Relaxed crystal structures

Rb2ZnGeSe4 (I-42m), relaxed in r2SCAN+rVV10:
{"group": "I-42m", "cell": {"a": 8.184, "c": 6.579}, "sites": [["Rb", "4c", 0, 0.5, 0], ["Zn", "2a", 0, 0, 0], ["Ge", "2b", 0, 0, 0.5], ["Se", "8i", 0.156, 0.156, 0.2638]]}

ZnGeP2 (P-4m2), relaxed in r2SCAN+rVV10:
{"group": "P-4m2", "cell": {"a": 3.794, "c": 5.467}, "sites": [["Zn", "1a", 0, 0, 0], ["Ge", "1c", 0.5, 0.5, 0.5], ["P", "2g", 0, 0.5, 0.2467]]}

MgZnP4 (P21/c), relaxed in r2SCAN+rVV10:
{"group": "P2_1/c", "cell": {"a": 9.131, "b": 7.3, "c": 7.766, "beta": 102.25}, "sites": [["Zn", "4e", 0.0704, 0.7546, 0.3912], ["Mg", "4e", 0.3885, 0.4016, 0.2234], ["P", "4e", 0.3564, 0.0519, 0.2094], ["P", "4e", 0.0757, 0.2425, 0.3949], ["P", "4e", 0.2318, 0.4902, 0.9186], ["P", "4e", 0.2219, 0.4866, 0.4417]]}
